Relaxed structures: amorphous Sb36Ge24Si10S30

A learned potential made each cell by melting and quenching, and DFT then relaxed it at 0 K.

A cell of the glass, with its volume free (24 Ge, 30 S, 36 Sb and 10 Si atoms), relaxed in r2SCAN+rVV10:
100
Lattice="14.0817 0 0 0 14.0817 0 0 0 14.0817" pbc="T T T"
S 10.069 2.415 0.063
S 4.586 4.421 0.315
Ge 8.596 11.645 0.507
S 7.354 5.98 0.717
Sb 6.766 9.73 0.667
Ge 2.444 10.249 0.664
Sb 7.569 14.067 0.755
Sb 0.35 3.813 0.868
Ge 13.149 7.278 1.151
Sb 3.115 7.723 1.238
Ge 12.302 11.39 1.296
Sb 1.35 13.695 1.353
Sb 4.76 11.506 1.68
Si 5.988 4.827 1.872
Ge 12.481 5.179 2.243
Ge 0.518 10.774 2.18
Sb 13.081 1.09 2.261
Sb 3.542 1.103 2.354
Ge 10.098 11.821 2.499
Sb 10.041 8.047 2.571
S 6.626 3.018 2.831
Sb 2.277 3.748 2.985
Sb 9.877 5.225 2.999
Ge 13.843 8.607 3.078
S 9.904 14.067 3.193
Sb 7.345 8.752 3.31
Sb 6.575 13.193 3.334
S 5.325 5.858 3.631
Sb 1.994 7.333 3.858
Sb 3.907 9.56 4.142
S 13.072 13.409 4.216
Ge 1.821 11.233 4.295
Sb 8.37 11.143 4.428
Sb 0.258 2.515 4.567
Si 6.001 4.07 4.601
Sb 11.776 9.433 4.624
Sb 13.41 5.256 4.727
Sb 2.666 13.741 4.773
Si 11.171 13.971 4.893
S 4.428 2.992 5.605
S 11.057 1.823 5.833
Sb 10.742 5.157 5.794
S 7.507 4.297 6.011
Sb 0.056 10.708 6.258
Sb 5.1 12.986 6.272
Ge 7.213 6.553 6.58
Ge 11.292 7.67 6.561
S 10.509 12.822 6.592
Sb 5.116 10.115 6.707
Sb 1.081 8.126 6.79
S 1.642 4.324 6.947
S 4.466 6.314 7.013
Si 3.749 4.272 7.208
S 9.471 8.909 7.426
Si 10.309 0.678 7.472
S 2.237 0.904 7.576
S 8.403 1.337 8.174
Ge 2.924 9.484 8.162
Ge 13.093 7.439 8.317
Ge 3.495 13.317 8.37
S 8.143 5.929 8.63
Ge 0.633 3.593 8.883
S 4.364 3.546 9.099
Sb 12.424 4.942 9.074
Ge 3.999 7.336 9.107
Ge 0.74 1.081 9.248
Si 8.89 7.845 9.179
Sb 13.763 12.587 9.249
S 11.367 0.812 9.319
Ge 2.172 11.502 9.421
Sb 12.087 9.382 9.83
Si 9.442 1.425 10.054
S 4.488 0.334 10.205
Si 2.59 4.13 10.17
S 7.309 8.872 10.223
S 2.355 6.261 10.261
Ge 5.943 7.094 10.636
S 10.492 7.594 10.568
S 9.522 3.412 10.861
Ge 2.354 0.992 11.179
Sb 5.547 12.369 11.29
S 8.581 0.234 11.538
S 6.683 5.114 11.479
Ge 13.347 4.88 11.703
S 12.833 2.523 11.894
Sb 3.052 11.085 11.948
Ge 13.671 12.251 11.939
S 2.72 3.084 12.039
Sb 13.903 9.541 12.089
Sb 9.926 11.205 12.324
Si 10.993 3.337 12.516
S 4.888 7.592 12.625
Ge 1.703 13.287 12.779
S 11.389 5.362 12.914
Ge 8.065 2.147 12.958
Si 5.825 5.8 13.285
Sb 11.683 13.193 13.407
Sb 1.069 6.402 13.686
Sb 4.98 13.674 13.796
Sb 11.644 9.213 13.936

A cell of the glass, with its volume free (24 Ge, 30 S, 36 Sb and 10 Si atoms), relaxed in r2SCAN+rVV10:
100
Lattice="14.1601 0 0 0 14.1601 0 0 0 14.1601" pbc="T T T"
Ge 6.986 6.541 0.147
Sb 8.692 10.241 0.193
Si 6.299 13.885 0.183
Sb 13.093 5.915 0.461
Ge 5.211 10.706 0.606
S 6.289 4.382 0.657
S 0.508 9.13 0.701
S 4.403 0.425 0.915
Sb 0.679 1.461 0.944
Ge 10.513 8.392 0.997
Sb 3.11 12.442 1.072
Ge 9.433 12.708 1.081
Ge 12.612 9.879 1.304
Sb 9.958 2.754 1.444
Sb 3.487 8.176 1.495
Ge 13.23 12.299 1.522
Sb 12.758 3.319 1.603
Sb 2.869 5.439 1.847
S 7.535 13.709 1.899
Ge 6.044 7.742 2.049
Sb 7.025 10.178 2.571
Si 6.785 4.636 2.706
Sb 9.296 5.172 2.808
Sb 11.25 13.452 2.925
Ge 1.161 12.581 3.012
Sb 0.668 6.565 3.411
Sb 10.801 7.545 3.505
Sb 2.25 2.586 3.747
Ge 0.045 4.026 3.678
S 12.643 9.55 3.657
S 6.602 2.777 3.76
S 5.847 6.226 3.759
S 1.789 10.489 3.759
S 4.491 12.648 4.359
Ge 11.454 11.302 4.49
Sb 1.094 0.324 4.975
S 9.239 4.616 5.227
Si 3.244 11.147 5.197
Ge 3.881 0.487 5.452
Si 7.473 3.483 5.598
S 9.687 10.453 5.624
S 4.569 9.548 5.792
Sb 2.326 6.185 5.94
Sb 12.874 3.929 5.971
Sb 12.322 6.748 6.307
S 12.476 12.078 6.363
S 5.884 4.38 6.747
Sb 1.446 3.554 6.834
S 2.028 11.625 6.856
S 8.096 2.049 7.024
Sb 7.026 7.373 7.232
Si 10.629 11.483 7.242
Sb 0.574 7.835 7.514
Ge 3.342 13.352 7.522
S 9.25 13.063 7.696
Si 5.158 10.229 7.807
S 7.202 9.705 8.073
Si 6.671 3.066 8.326
S 5.234 12.281 8.291
Sb 4.423 6.88 8.434
Ge 11.761 3.202 8.491
Sb 10.855 5.776 8.628
S 5.317 1.505 8.851
S 10.946 10.181 8.944
Ge 14.108 4.073 9.105
Sb 1.655 0.381 9.29
S 3.979 9.17 9.262
Ge 8.276 6.297 9.352
Sb 3.268 2.795 9.458
S 0.245 10.953 9.625
S 12.021 13.406 9.718
Si 9.882 13.484 9.671
Ge 0.276 6.406 9.786
Si 12.378 11.336 10.08
Ge 7.5 4.174 10.328
S 9.44 1.28 10.444
Sb 5.113 5.322 10.828
Sb 12.034 7.197 10.854
Sb 13.696 2.409 11.099
S 8.702 12.352 11.068
Sb 8.525 8.188 11.295
Sb 3.441 13.626 11.314
Sb 2.096 6.81 11.773
Ge 0.435 10.514 11.89
Si 8.752 0.077 12.083
Sb 3.821 2.197 12.248
Sb 12.113 4.677 12.207
Ge 6.057 7.417 12.204
S 12.256 10.93 12.158
S 7.02 1.089 12.828
Ge 0.015 8.214 12.755
Ge 1.643 12.54 12.926
Ge 1.395 2.879 12.974
Sb 9.439 4.067 12.972
Sb 4.003 9.013 12.966
S 6.108 12.119 13.218
Ge 9.326 6.749 13.486
Sb 13.491 13.751 13.45
S 10.236 14.117 13.61
Ge 1.392 5.196 13.784

A cell of the glass, with its volume free (24 Ge, 30 S, 36 Sb and 10 Si atoms), relaxed in r2SCAN+rVV10:
100
Lattice="14.0936 0 0 0 14.0936 0 0 0 14.0936" pbc="T T T"
Sb 0.524 11.08 0.024
Sb 9.693 3.242 0.127
Sb 7.161 13.684 0.145
Ge 13.919 8.446 0.164
S 8.981 10.85 0.211
Sb 1.703 4.562 0.522
Si 11.007 10.449 0.581
S 4.068 11.228 0.673
Sb 9.745 0.502 0.777
Sb 1.524 0.598 0.897
Ge 8.585 6.932 0.885
Sb 4.637 3.875 1.038
Ge 12.313 5.228 1.372
S 4.77 7.477 1.369
Sb 7.557 4.53 1.535
Ge 3.15 9.129 1.634
Sb 6.813 8.801 1.748
Ge 12.604 2.829 2.09
Sb 0.442 6.578 2.064
Ge 6.451 0.422 2.624
Sb 10.675 6.937 2.593
Sb 1.285 12.378 2.551
S 10.785 10.373 2.73
Sb 1.154 2.634 2.838
Ge 4.727 2.156 3.159
S 13.097 12.911 3.393
S 0.098 9.542 3.488
S 3.67 9.929 3.799
Si 12.561 10.907 3.755
Sb 8.682 1.095 4.113
Ge 7.462 5.172 4.132
Ge 6.94 7.659 4.17
Sb 6.162 12.298 4.233
Sb 11.196 2.508 4.374
Sb 3.001 0.875 4.813
Sb 10.046 5.111 4.803
Sb 3.078 6.184 4.825
Sb 8.997 12.386 4.846
Ge 5.894 3.459 4.935
Ge 4.674 8.312 4.985
Si 13.711 9.023 5.524
S 13.212 6.954 5.625
Sb 8.716 9.036 5.606
S 12.194 10.472 5.821
S 0.568 3.661 6.062
Ge 7.138 1.811 6.258
Sb 5.214 13.952 6.413
Ge 4.338 4.537 6.451
Ge 1.205 6.886 6.57
Ge 2.617 2.796 6.665
S 1.211 9.128 6.905
S 4.773 9.191 7.078
Ge 6.932 9.655 7.511
Si 8.806 12.404 7.476
Sb 8.49 3.958 7.623
Sb 9.359 6.894 7.576
Si 14.011 4.232 8.016
S 9.525 0.236 8.056
S 11.978 4.71 8.058
S 6.894 11.845 8.244
S 10.195 10.938 8.273
S 1.168 5.887 8.613
S 12.794 13.48 8.644
Sb 5.787 4.299 8.691
S 1.978 11.864 8.829
Ge 11.789 6.939 8.928
Sb 2.363 1.862 9.193
S 0.012 2.51 9.267
Ge 7.752 8.18 9.29
Si 11.456 12.065 9.558
Si 0.105 12.345 9.754
Sb 5.551 6.869 9.935
Si 9.328 0.425 10.194
Ge 9.25 3.783 10.249
S 12.926 10.704 10.304
S 7.211 0.566 10.434
S 10.621 2.028 10.669
Sb 3.517 4.061 10.817
Ge 10.479 5.846 10.94
Si 2.587 11.962 10.883
Sb 9.401 9.168 11.103
S 10.336 12.89 11.191
S 4.481 12.633 11.534
S 0.959 13.251 11.511
S 2.684 9.973 11.664
Sb 0.144 7.33 11.823
Ge 7.823 11.133 12.139
Ge 7.847 3.634 12.245
S 6.038 9.52 12.438
Ge 6.648 1.534 12.479
Sb 6.429 5.911 12.478
Sb 2.713 6.29 12.494
Ge 8.869 7.003 12.507
Sb 0.234 3.138 12.568
Sb 12.451 5.245 12.699
Si 4.396 10.788 12.73
Sb 4.047 2.07 12.864
S 11.618 8.531 13.958
S 12.3 11.949 13.973
Sb 12.866 1.127 14.063

A cell of the glass, with its volume free (24 Ge, 30 S, 36 Sb and 10 Si atoms), relaxed in r2SCAN+rVV10:
100
Lattice="14.1003 0 0 0 14.1003 0 0 0 14.1003" pbc="T T T"
S 4.804 5.02 0.046
Sb 3.565 1.398 0.352
Ge 9.405 2.243 0.668
Sb 6.956 1.167 0.754
Ge 1.468 10.03 0.775
Sb 14.054 13.939 0.811
Si 8.412 8.772 1.067
Ge 6.189 3.721 1.39
Sb 8.721 4.767 1.476
S 6.706 7.527 1.472
Sb 0.849 4.393 1.597
Sb 12.03 4.438 1.765
Sb 5.068 11.316 1.769
Sb 13.761 8.476 1.895
S 10.143 8.034 2.148
S 8.309 10.659 2.091
Sb 2.101 6.924 2.183
S 11.778 11.31 2.229
Sb 11.331 1.641 2.421
Sb 2.272 0.31 2.695
Si 10.186 10.044 2.9
Sb 2.539 11.002 3.026
Ge 4.945 3.289 3.562
Ge 5.582 13.082 3.738
Sb 2.084 2.954 3.912
Ge 6.348 1.32 3.956
Ge 8.67 4.306 4.116
Si 12.277 11.295 4.341
Sb 9.342 1.733 4.549
S 5.327 9.024 4.711
S 7.469 12.269 4.848
S 13.988 10.128 4.868
Sb 1.874 6.736 5.017
Ge 3.046 9.189 4.998
S 10.517 10.231 5.002
Sb 12.643 4.234 5.126
Sb 6.26 5.135 5.069
Sb 13.187 7.751 5.059
S 12.623 13.216 5.092
Ge 0.957 13.182 5.375
Sb 10.322 5.882 5.527
S 4.285 12.674 5.643
Ge 5.696 1.361 6.448
Sb 0.991 1.632 6.439
Si 6.215 12.307 6.53
Sb 11.321 2.113 6.607
S 8.135 8.063 6.557
Si 6.186 8.852 6.653
Sb 7.045 3.487 7.3
Sb 0.261 4.877 7.425
Ge 3.422 1.841 7.492
Sb 2.89 10.32 7.462
S 1.267 12.239 7.525
Ge 13.439 7.432 7.664
S 6.397 10.677 7.826
Sb 9.861 4.232 7.906
S 6.556 13.919 7.897
S 3.424 4.069 7.971
S 5.148 7.588 7.974
Ge 7.411 6.889 8.498
Sb 12.451 11.702 8.541
Ge 1.054 8.862 8.694
Sb 9.714 0.462 8.892
S 11.614 7.361 9.01
S 12.823 3.998 9.211
Sb 5.356 4.526 9.396
Sb 12.69 0.337 9.541
S 2.238 7.228 9.722
Ge 3.296 0.858 9.754
S 10.49 10.866 9.841
Sb 3.903 12.355 9.927
S 8.159 8.563 9.994
Si 12.597 5.881 10.219
Ge 0.06 10.534 10.212
Sb 8.9 2.541 10.633
Ge 1.091 0.446 10.825
Si 0.674 6.492 10.972
Sb 9.409 12.648 11.015
Ge 1.561 12.155 11.239
Sb 4.505 2.556 11.383
S 1.77 4.773 11.634
S 11.223 5.631 11.827
Si 7.596 7.95 11.877
Sb 6.756 0.938 11.973
S 13.034 9.63 11.951
Sb 5.725 12.318 12.117
Sb 11.815 13.725 12.266
S 5.493 8.109 12.354
S 7.811 5.899 12.517
Ge 10.651 2.017 12.605
Si 0.271 8.099 12.59
Ge 1.214 1.385 13.123
Ge 0.462 3.717 13.111
Ge 12.121 3.95 13.107
S 8.823 9.214 13.128
S 2.239 8.617 13.239
Si 6.141 6.582 13.687
Ge 1.547 12.144 13.675
S 13.101 7.181 14.044
Ge 3.921 12.88 14.022

A cell of the glass, with its volume free (24 Ge, 30 S, 36 Sb and 10 Si atoms), relaxed in r2SCAN+rVV10:
100
Lattice="14.1437 0 0 0 14.1437 0 0 0 14.1437" pbc="T T T"
Sb 11.861 3.439 0.198
Ge 5.604 9.857 0.159
Sb 2.639 14.057 0.204
Sb 9.434 10.71 0.346
Sb 14.025 5.37 0.448
Ge 6.455 5.13 0.599
S 7.375 3.002 0.897
Sb 5.409 13.641 1.035
Sb 8.733 6.705 1.337
Sb 0.928 12.337 1.665
Sb 13.055 1.33 1.898
S 2.678 3.712 1.945
S 2.432 8.503 1.904
Sb 11.509 12.818 2.019
Ge 10.219 8.887 2.139
Sb 8.754 13.794 2.44
Sb 5.362 11.165 2.462
Ge 1.898 1.582 2.572
Sb 10.762 4.579 2.621
Ge 2.657 10.579 2.731
S 5.597 5.465 2.752
Ge 13.003 6.018 2.818
Sb 12.771 8.689 2.842
Si 4.27 3.922 3.314
S 5.154 2.015 3.855
Ge 7.684 11.769 3.89
Ge 9.041 9.76 4.05
Sb 11.667 2.298 4.194
S 0.307 5.527 4.488
S 3.48 13.161 4.571
Sb 12.388 12.474 4.721
Sb 9.056 1.392 4.758
S 1.306 1.967 4.801
S 1.904 10.073 4.818
Sb 8.388 5.679 4.955
Sb 5.162 8.387 5.026
S 3.722 4.515 5.309
Ge 7.77 8.201 5.403
Ge 10.749 10.543 5.601
Sb 12.533 8.594 5.716
Si 2.361 0.442 5.768
Si 4.766 2.741 5.854
Si 2.497 11.797 5.924
Ge 10.374 13.578 6.136
Ge 13.211 4.785 6.237
Sb 10.967 6.298 6.25
Sb 6.871 12.491 6.341
Ge 12.85 2.322 6.667
S 1.07 13.173 6.73
Ge 5.423 10.301 6.871
S 3.783 1.302 7.108
S 6.483 2.947 7.073
Sb 4.746 6.866 7.488
S 10.819 3.122 7.65
Sb 7.19 5.266 7.558
Ge 8.445 8.823 7.715
S 3.478 11.164 7.67
Sb 9.216 11.48 7.713
S 11.672 14.001 8.047
S 2.114 4.339 8.052
Sb 0.935 8.149 8.189
Ge 0.242 5.553 8.295
Si 10.532 1.425 8.871
Sb 10.238 7.163 8.877
Sb 6.124 8.901 9.044
S 0.797 1.432 9.132
S 8.448 0.984 9.15
Sb 12.485 9.004 9.313
Ge 2.426 2.956 9.814
S 0.122 12.14 10.003
Ge 5.011 2.95 10.298
Sb 13.135 4.81 10.547
S 3.209 13.707 10.525
Si 1.1 13.989 10.468
S 4.738 5.371 10.584
Ge 1.594 7.718 10.755
S 9.199 9.796 10.842
S 11.031 1.813 10.927
Si 8.919 1.741 11.087
Ge 13.35 7.371 11.263
S 7.981 3.622 11.51
Sb 8.15 7.707 11.568
Si 2.997 5.929 11.669
S 11.202 12.487 11.811
Si 13.289 12.463 11.911
Sb 1.333 3.94 12.005
Sb 2.081 9.998 12.134
S 0.037 0.234 12.328
Ge 10.97 10.168 12.304
Ge 3.401 12.406 12.36
S 8.151 0.626 12.718
S 4.923 2.361 12.657
Sb 5.998 12.035 12.788
Si 6.996 2.438 13.038
Sb 10.075 6.02 13.02
S 3.58 6.492 13.672
Sb 12.342 7.643 13.698
Sb 13.962 10.662 13.74
Ge 3.434 8.706 14.034
Ge 7.728 8.709 14.025

A cell of the glass, with its volume free (24 Ge, 30 S, 36 Sb and 10 Si atoms), relaxed in r2SCAN+rVV10:
100
Lattice="14.1143 0 0 0 14.1143 0 0 0 14.1143" pbc="T T T"
Sb 11.669 1.099 0.067
Sb 1.628 2.275 0.087
Si 13.212 5.672 0.131
Sb 5.608 13.574 0.138
Sb 7.722 1.362 0.374
Si 6.945 4.796 0.398
S 11.659 7.045 0.414
S 1.102 6.262 0.591
Sb 0.719 9.724 0.639
S 9.067 4.675 0.678
S 3.832 10.316 0.958
Ge 1.335 13.879 1.012
Sb 10.254 10.23 1.087
S 12.5 4.171 1.461
S 6.583 8.811 1.798
Ge 0.316 3.233 2.259
Sb 3.792 13.205 2.316
S 6.403 5.258 2.426
Sb 12.939 13.868 2.398
Si 4.648 9.142 2.521
Si 8.514 5.342 2.637
Sb 3.745 1.932 2.701
S 3.581 7.327 2.906
Sb 14.064 11.225 2.958
Sb 9.777 13.652 3.144
S 9.18 7.282 3.199
Sb 11.795 9.622 3.397
S 1.402 4.811 3.487
Sb 7.029 12.421 3.452
Ge 13.876 1.651 4.042
Sb 6.272 2.166 4.152
S 9.383 4.249 4.257
S 4.321 10.023 4.48
Ge 10.405 11.476 4.65
Ge 2.094 1.088 4.651
Si 3.068 8.292 4.732
Si 10.016 6.214 4.843
S 0.962 8.612 4.906
Sb 8.07 10.209 5.032
S 12.1 6.52 5.105
Sb 1.925 12.614 5.365
Ge 6.18 13.982 5.419
Sb 10.017 0.918 5.691
Ge 0.868 4.495 5.658
Sb 5.153 4.052 6
Sb 12.743 3.015 6.074
Ge 1.144 6.895 6.416
S 3.403 7.214 6.542
Ge 11.404 12.863 6.457
Sb 2.708 2.782 6.653
S 9.329 6.86 6.745
Ge 13.869 13.143 6.92
Si 11.434 7.181 7.077
Sb 4.139 13.241 7.163
Ge 7.716 11.382 7.363
Sb 7.913 14.062 7.405
S 11.968 9.091 7.661
Sb 5.19 10.697 7.942
Ge 13.686 1.304 7.969
Ge 6.238 2.582 8.071
S 8.303 3.746 8.182
S 12.18 5.718 8.479
Ge 0.064 6.78 8.62
S 1.464 9.992 8.993
Ge 0.554 12.08 9.048
S 1.522 5.17 9.143
Sb 11.202 12.691 9.154
Sb 1.797 1.921 9.401
Ge 2.552 13.434 9.414
Sb 11.59 1.419 9.74
Si 7.42 4.734 9.792
S 7.04 6.871 9.795
Sb 8.849 11.19 9.887
S 5.537 3.785 10.049
Sb 10.229 8.641 10.119
Ge 0.171 8.605 10.226
Sb 5.947 0.261 10.281
Ge 3.413 6.161 10.257
Sb 5.905 11.511 10.738
Ge 12.366 9.553 11.447
Sb 13.232 12.161 11.447
S 8.812 4.751 11.451
S 1.881 7.862 11.648
Sb 8.393 0.926 11.685
Si 7.842 6.635 11.77
Sb 3.089 12.251 11.766
Sb 13.584 1.092 11.997
S 13.52 5.248 12.141
S 3.052 4.827 12.191
Ge 8.877 12.517 12.334
Sb 3.936 0.788 12.37
S 8.9 8.337 12.366
Si 1.367 5.973 12.604
S 6.248 6.315 13.19
Ge 6.935 11.436 13.392
Ge 0.928 12.075 13.468
Sb 11.159 12.471 13.632
Ge 5.587 9.257 13.804
S 5.977 3.034 13.89
Ge 12.341 9.113 13.888
